Relaxed structures: Mg0.1875Cd0.0625Zn0.75O/Mg0.3125Cd0.0625Zn0.625O on Mg0.1875Cd0.0625Zn0.75O(10−10)

Each layer is strained to the substrate's lattice, and an alloy is one quasirandom cell.

Bulk Mg0.1875Cd0.0625Zn0.75O, strained in its (10-10) plane (1 Cd, 3 Mg, 16 O and 12 Zn atoms), relaxed in r2SCAN+rVV10:
32
Lattice="10.5 0 0 0 6.504 0 0 -3.252 5.6351" pbc="T T T"
O 5.959 1.622 0.949
O 5.899 4.88 0.927
Mg 9.191 4.856 0.926
Zn 3.985 1.627 0.974
Zn 9.113 1.62 0.96
O 0.675 4.903 0.952
Zn 3.917 4.888 0.95
O 0.584 1.625 1.074
Mg 1.298 0.021 1.89
O 3.277 0.013 1.882
Zn 6.567 -0.019 1.876
O 8.541 -0.041 1.861
Zn 1.285 3.26 1.869
O 3.285 3.252 1.877
Zn 6.545 3.27 1.876
O 8.52 3.268 1.865
Zn 3.982 0.026 3.733
O 5.956 0.017 3.75
Zn 9.129 0.02 3.749
O 0.595 0.118 3.692
O 0.585 3.134 3.692
Zn 3.97 3.231 3.735
Zn 9.116 3.218 3.747
O 5.948 3.233 3.753
Cd 1.335 -1.624 4.701
O 3.518 -1.622 4.698
Zn 6.536 -1.627 4.683
O 8.538 -1.632 4.692
Zn 1.301 1.624 4.71
O 3.3 1.627 4.694
Mg 6.546 1.626 4.702
O 8.504 1.617 4.724

Bulk Mg0.3125Cd0.0625Zn0.625O, strained in its (10-10) plane (1 Cd, 5 Mg, 16 O and 10 Zn atoms), relaxed in r2SCAN+rVV10:
32
Lattice="10.5 0 0 0 6.504 0 0 -3.252 5.6381" pbc="T T T"
O 0.645 1.624 0.925
O 5.928 1.614 0.935
Zn 9.169 1.622 0.918
Cd 3.984 4.864 0.949
O 6.168 4.89 0.929
Mg 9.166 4.868 0.933
Zn 3.935 1.621 0.952
O 0.65 4.899 0.954
Mg 1.256 0.026 1.894
Mg 6.61 0.028 1.896
O 8.578 -0.003 1.879
O 3.209 0.104 1.942
O 3.199 3.132 1.945
Zn 1.23 3.249 1.881
Zn 6.587 3.22 1.895
O 8.573 3.242 1.883
Zn 3.942 0.009 3.749
O 5.935 0.013 3.745
O 0.654 -0.012 3.766
Zn 9.183 -0.012 3.766
Zn 3.916 3.242 3.754
O 5.915 3.243 3.761
O 0.647 3.275 3.776
Zn 9.171 3.26 3.768
O 3.211 1.62 4.577
Zn 1.319 -1.613 4.708
O 3.323 -1.622 4.699
Mg 6.504 -1.617 4.682
O 8.484 -1.626 4.694
Zn 1.241 1.625 4.703
Mg 6.603 1.624 4.659
O 8.566 1.623 4.692

A superlattice of the two layers (4 Cd, 16 Mg, 64 O and 44 Zn atoms), relaxed in r2SCAN:
128
Lattice="10.5 0 0 0 6.504 0 0 0 22.5464" pbc="T T T"
O 0.645 1.617 0.867
Zn 3.912 1.621 0.948
O 5.895 1.621 0.913
Zn 9.161 1.63 0.911
O 0.628 4.893 0.939
O 5.915 4.878 0.929
Mg 9.158 4.869 0.927
Zn 3.932 4.883 0.999
Mg 1.273 0.027 1.809
Zn 1.273 3.234 1.794
O 8.514 3.253 1.837
O 8.53 6.497 1.835
O 3.248 0.008 1.88
Zn 6.55 0.007 1.859
O 3.268 3.244 1.88
Zn 6.533 3.24 1.859
O 0.578 0.128 3.618
O 0.574 3.117 3.624
Zn 3.966 0.021 3.716
O 5.947 0.018 3.737
Zn 9.113 0.031 3.728
Zn 3.962 3.229 3.724
O 5.944 3.23 3.74
Zn 9.106 3.217 3.723
Cd 1.3 4.879 4.641
Zn 1.284 1.617 4.669
O 3.282 1.623 4.657
Mg 6.54 1.624 4.683
O 8.494 1.624 4.715
O 3.489 4.879 4.673
Zn 6.533 4.877 4.667
O 8.541 4.877 4.674
O 0.662 1.649 6.547
Zn 3.921 1.634 6.525
O 5.906 1.628 6.542
Mg 9.187 1.618 6.547
Zn 3.968 4.875 6.577
O 5.951 4.875 6.569
Zn 9.125 4.883 6.58
O 0.597 4.875 6.681
Zn 1.287 0.017 7.485
O 3.285 0.014 7.451
Zn 6.549 0.018 7.493
O 8.526 0.027 7.488
O 3.267 3.244 7.452
Zn 6.572 3.233 7.489
O 8.545 3.221 7.487
Mg 1.291 3.258 7.5
Zn 3.979 0.008 9.296
Zn 3.988 3.245 9.286
O 0.609 3.325 9.313
O 0.601 6.434 9.317
O 5.968 3.268 9.374
Zn 9.149 3.258 9.374
O 5.963 6.483 9.382
Zn 9.137 6.497 9.368
O 3.226 4.876 10.085
O 3.541 1.63 10.328
Zn 6.537 1.628 10.328
Zn 1.249 4.876 10.311
Mg 6.619 4.872 10.292
O 8.569 4.876 10.343
Cd 1.349 1.632 10.424
O 8.545 1.626 10.35
Cd 3.951 4.87 12.13
O 5.989 1.62 12.243
O 0.691 4.901 12.224
O 6.136 4.896 12.187
Mg 9.193 4.875 12.209
Zn 4.005 1.622 12.252
Zn 9.129 1.623 12.255
O 0.586 1.619 12.44
Mg 6.612 0.005 13.178
O 3.232 0.098 13.211
O 3.231 3.147 13.212
Zn 1.255 3.276 13.23
Zn 6.598 3.257 13.179
O 8.58 3.277 13.181
Mg 1.276 6.499 13.242
O 8.573 6.472 13.179
Zn 3.958 0.008 15.032
O 5.947 0.008 15.029
Zn 3.938 3.251 15.036
O 5.932 3.252 15.049
O 0.662 3.288 15.111
Zn 9.181 3.265 15.065
O 0.666 6.479 15.096
Zn 9.189 6.492 15.063
O 3.24 1.625 15.875
Mg 6.596 1.624 15.942
Zn 1.264 1.624 16.002
O 8.564 1.625 15.983
Zn 1.338 4.894 16.038
O 3.34 4.884 15.999
Mg 6.516 4.889 15.98
O 8.49 4.88 15.991
O 6.157 1.645 17.848
O 0.656 1.641 17.89
Cd 3.972 1.611 17.914
Mg 9.165 1.62 17.861
O 0.647 4.866 17.873
Zn 3.947 4.865 17.895
O 5.935 4.864 17.862
Zn 9.17 4.874 17.852
O 8.57 3.248 18.801
Mg 1.254 3.27 18.822
Mg 6.604 3.28 18.824
Zn 1.236 6.491 18.809
Zn 6.589 6.478 18.817
O 8.575 6.5 18.804
O 3.206 3.368 18.914
O 3.207 6.364 18.913
O 0.641 3.264 20.679
Zn 3.946 3.278 20.726
O 5.932 3.256 20.668
Zn 9.16 3.263 20.693
O 0.642 6.49 20.695
Zn 3.917 6.472 20.73
O 5.91 6.498 20.678
Zn 9.158 6.486 20.695
Zn 1.3 1.635 21.567
O 3.296 1.627 21.611
Mg 6.516 1.625 21.594
O 8.488 1.623 21.591
Zn 1.296 4.866 21.623
Mg 6.519 4.877 21.607
O 8.49 4.874 21.627
O 3.285 4.87 21.687
